Relaxed point defects in GeAsSe (Pnna)

Each is one defect in a periodic cell, named by the atoms that it adds and removes. Nearby atoms may have rearranged, and its site needn't be the most stable one. Unless it was free, the lattice is the bulk crystal's, which may come from another functional.

Ga in place of one Ge atom (As16GaGe15Se16, charge +3), relaxed in r2SCAN+rVV10:
48
Lattice="10.1709 0 0 0 10.188 0 0 0 11.9068" pbc="T T T"
As 3.213 5.072 0.982
Se 5.839 8.49 1.044
Se 9.99 8.819 1.043
Se 2.213 1.586 1.153
As 5.304 3.287 1.646
As 9.674 4.001 1.741
As 8.074 5.852 1.657
Se 7.134 1.542 1.801
Ge 4.031 7.273 1.963
Ga 0.647 0.349 2.401
Ge 1.493 4.893 2.836
Ge 9.18 7.655 2.917
Ge 3.609 2.086 3.034
Ge 6.246 9.804 3.03
As 2.491 8.88 3.101
Ge 6.38 4.912 3.203
Ge 8.625 2.565 3.484
Se 4.807 6.438 4.09
Se 1.111 7.003 4.185
As 4.202 0.08 4.405
Se 2.316 3.451 4.535
As 9.783 0.746 4.591
As 8.045 9.102 4.589
Se 7.283 3.723 5.023
Se 8.011 6.708 7.233
Se 4.572 3.684 7.417
Se 2.785 6.878 7.403
As 7.2 1.092 7.523
As 5.466 9.482 7.493
Se 10.1 3.732 7.553
As 0.473 9.6 7.622
As 2.221 1.133 7.76
Ge 6.619 7.797 8.822
Ge 8.898 5.275 8.879
Ge 3.844 5.38 8.86
Ge 6.093 2.728 9.001
Ge 8.87 0.26 9.126
Ge 1.441 7.912 9.094
Ge 3.901 0.096 9.243
Ge 1.085 2.659 9.339
As 7.182 4.402 10.436
As 5.542 6.219 10.381
As 2.054 4.73 10.531
As 0.205 6.363 10.542
Se 8.049 8.699 10.477
Se 4.777 1.728 10.702
Se 2.925 8.746 10.749
Se 9.625 1.768 10.811

One Ge vacancy (As24Ge23Se24), relaxed in r2SCAN+D4:
71
Lattice="0 10.2023 0 0 20.4045 12.0043 15.2552 20.4045 0" pbc="T T T"
Se 5.62 18.766 1.267
Se 10.504 18.789 1.333
Se 7.294 22.02 1.333
Se 12.178 22.043 1.267
As 2.935 16.167 1.548
As 14.862 24.642 1.548
As 4.671 14.43 1.575
As 8.036 16.182 1.615
As 9.762 24.627 1.615
As 13.127 26.379 1.575
Se 2.614 11.074 1.747
Se 15.183 29.735 1.747
Ge 6.418 20.392 2.79
Ge 11.379 20.417 2.79
Ge 4.055 17.932 2.852
Ge 13.743 33.079 2.852
Ge 9.158 17.827 3.036
Ge 8.64 22.982 3.036
Ge 3.71 12.732 3.083
Ge 14.088 28.077 3.083
Ge 1.271 15.303 3.167
Ge 6.314 15.358 3.192
Ge 11.483 25.451 3.192
As 2.823 19.915 3.752
As 14.974 31.096 3.752
As 8.047 19.519 4.425
As 9.751 21.29 4.425
As 4.819 21.247 4.479
As 12.979 29.765 4.479
Se 2.164 13.682 4.628
Se 0.379 16.924 4.628
Se 5.349 16.986 4.624
Se 12.449 34.025 4.624
Se 7.217 23.96 4.681
Se 10.58 27.051 4.681
Se 2.886 16.901 7.343
Se 4.702 23.906 7.345
Se 7.971 27.093 7.307
Se 9.827 34.12 7.307
Se 14.912 34.111 7.343
Se 13.096 37.307 7.345
As 0.392 19.543 7.605
As 2.15 21.266 7.605
As 5.462 29.722 7.606
As 10.598 29.747 7.58
As 7.2 31.467 7.58
As 12.336 31.492 7.606
Ge 3.811 25.513 8.82
Ge 8.899 35.708 8.781
Ge 13.986 35.7 8.82
Ge 1.485 17.853 9.012
Ge 1.057 22.956 9.012
Ge 6.594 28.05 8.995
Ge 6.113 33.148 9.005
Ge 11.204 33.164 8.995
Ge 11.685 38.268 9.005
Ge 3.805 30.596 9.224
Ge 8.899 30.607 9.159
Ge 13.993 40.82 9.224
As 2.146 24.638 10.427
As 0.396 26.373 10.427
As 5.499 26.373 10.41
As 7.238 34.83 10.396
As 12.299 34.841 10.41
As 10.56 36.586 10.396
Se 8.03 28.993 10.639
Se 9.767 32.221 10.639
Se 2.87 29.007 10.694
Se 4.727 32.192 10.691
Se 13.071 39.224 10.691
Se 14.928 42.409 10.694

One Se vacancy (As16Ge16Se15), loosely relaxed in r2SCAN+rVV10:
47
Lattice="10.1709 0 0 0 10.188 0 0 0 11.9068" pbc="T T T"
Se 7.239 1.512 1.349
Se 0.481 8.523 1.328
Se 5.472 8.573 1.315
Se 2.191 1.635 1.375
As 9.775 4.116 1.52
As 8.073 5.877 1.501
As 4.622 4.221 1.589
As 2.907 5.974 1.557
Ge 1.297 0 2.804
Ge 6.431 10.077 2.864
Ge 8.664 2.491 2.977
Ge 9.442 7.309 3
Ge 4.042 7.633 2.96
Ge 3.509 2.64 3.099
Ge 6.359 5.08 3.116
Ge 1.065 5.317 3.127
As 9.771 0.807 4.397
As 8.187 9.101 4.415
As 2.933 9.278 4.411
As 4.663 0.844 4.458
Se 7.283 3.514 4.633
Se 5.484 6.691 4.614
Se 2.034 3.711 4.671
Se 4.7 3.514 7.235
Se 2.85 6.702 7.22
Se 8 6.674 7.234
Se 9.787 3.51 7.271
As 2.153 0.928 7.5
As 7.24 0.921 7.482
As 0.417 9.347 7.488
As 5.502 9.339 7.477
Ge 3.785 5.119 8.707
Ge 8.876 5.101 8.756
Ge 1.043 2.576 8.947
Ge 6.114 2.574 8.918
Ge 1.488 7.669 8.921
Ge 6.594 7.658 8.894
Ge 3.822 0.023 9.087
Ge 8.899 0.028 9.086
As 0.375 5.997 10.338
As 5.454 6.004 10.307
As 2.128 4.276 10.354
As 7.183 4.26 10.356
Se 4.709 1.617 10.585
Se 9.787 1.612 10.597
Se 2.914 8.622 10.575
Se 8 8.612 10.566

One Se vacancy (As16Ge16Se15, charge +2), loosely relaxed in r2SCAN+rVV10:
47
Lattice="10.1709 0 0 0 10.188 0 0 0 11.9068" pbc="T T T"
As 3.286 6.024 1.187
As 9.819 4.259 1.34
As 7.875 5.74 1.258
Se 1.928 1.227 1.438
Se 7.437 1.637 1.405
As 4.552 3.927 1.399
Se 5.92 8.763 1.545
Se 0.336 7.824 2.295
Ge 1.334 5.532 2.577
Ge 6.321 4.708 2.898
Ge 4.263 7.622 2.895
Ge 3.176 2.598 2.965
Ge 8.968 2.596 2.984
Ge 7.831 7.63 3.009
Ge 6.357 0.434 3.115
Ge 1.29 9.858 3.145
Se 1.95 4.097 4.435
As 4.461 1.139 4.543
Se 5.677 6.473 4.452
As 3.185 9.208 4.523
As 9.873 0.91 4.562
Se 7.454 3.529 4.595
As 7.939 9.601 4.773
Se 2.887 6.646 7.213
Se 8.002 6.635 7.194
Se 4.72 3.485 7.267
Se 9.815 3.491 7.28
As 0.495 9.337 7.442
As 2.21 0.948 7.502
As 7.236 0.872 7.456
As 5.484 9.299 7.472
Ge 3.81 5.097 8.73
Ge 8.921 5.11 8.738
Ge 6.145 2.558 8.944
Ge 6.627 7.644 8.859
Ge 1.538 7.663 8.892
Ge 1.052 2.558 8.961
Ge 8.956 10.173 9.012
Ge 3.846 0.011 9.099
As 0.397 6.03 10.319
As 5.477 6.034 10.293
As 2.121 4.283 10.353
As 7.21 4.297 10.353
Se 8.09 8.563 10.501
Se 4.785 1.547 10.621
Se 9.771 1.566 10.565
Se 2.919 8.616 10.58

One Ge vacancy (As24Ge23Se24), relaxed in r2SCAN+rVV10:
71
Lattice="0 10.1881 0 0 20.3763 11.9069 15.256 20.3763 0" pbc="T T T"
Se 5.62 18.737 1.26
Se 10.499 18.766 1.321
Se 7.299 21.986 1.321
Se 12.179 22.016 1.26
As 4.672 14.413 1.549
As 2.933 16.149 1.53
As 14.866 24.604 1.53
As 13.126 26.34 1.549
As 8.036 16.162 1.602
As 9.763 24.59 1.602
Se 2.61 11.06 1.73
Se 15.189 29.693 1.73
Ge 4.049 17.909 2.844
Ge 6.419 20.364 2.783
Ge 11.38 20.389 2.783
Ge 13.75 33.032 2.844
Ge 9.157 17.803 3.028
Ge 8.642 22.95 3.028
Ge 3.71 12.72 3.06
Ge 1.271 15.282 3.149
Ge 14.088 28.033 3.06
Ge 6.31 15.336 3.174
Ge 11.488 25.416 3.174
As 2.821 19.893 3.745
As 14.978 31.048 3.745
As 8.045 19.491 4.422
As 9.754 21.262 4.422
As 4.818 21.229 4.465
As 12.98 29.712 4.465
Se 2.166 13.664 4.613
Se 0.377 16.9 4.613
Se 5.345 16.959 4.614
Se 12.454 33.982 4.614
Se 7.21 23.925 4.668
Se 10.589 27.016 4.668
Se 7.973 27.055 7.245
Se 9.826 34.073 7.245
Se 2.882 16.876 7.283
Se 4.696 23.874 7.287
Se 14.917 34.065 7.283
Se 13.103 37.255 7.287
As 0.39 19.515 7.54
As 2.153 21.238 7.54
As 5.459 29.679 7.54
As 10.6 29.703 7.513
As 7.199 31.426 7.513
As 12.34 31.45 7.54
Ge 8.899 35.658 8.725
Ge 3.81 25.48 8.767
Ge 13.989 35.649 8.767
Ge 6.593 28.01 8.932
Ge 6.112 33.103 8.945
Ge 11.206 33.118 8.932
Ge 11.686 38.214 8.945
Ge 1.479 17.827 8.952
Ge 1.063 22.926 8.952
Ge 8.899 30.564 9.089
Ge 3.805 30.552 9.161
Ge 13.994 40.765 9.161
As 7.238 34.78 10.34
As 10.56 36.537 10.34
As 2.148 24.603 10.376
As 0.394 26.337 10.376
As 5.499 26.339 10.354
As 12.3 34.789 10.354
Se 2.869 28.963 10.634
Se 8.035 28.95 10.574
Se 4.723 32.148 10.632
Se 9.763 32.179 10.574
Se 13.076 39.169 10.632
Se 14.93 42.354 10.634
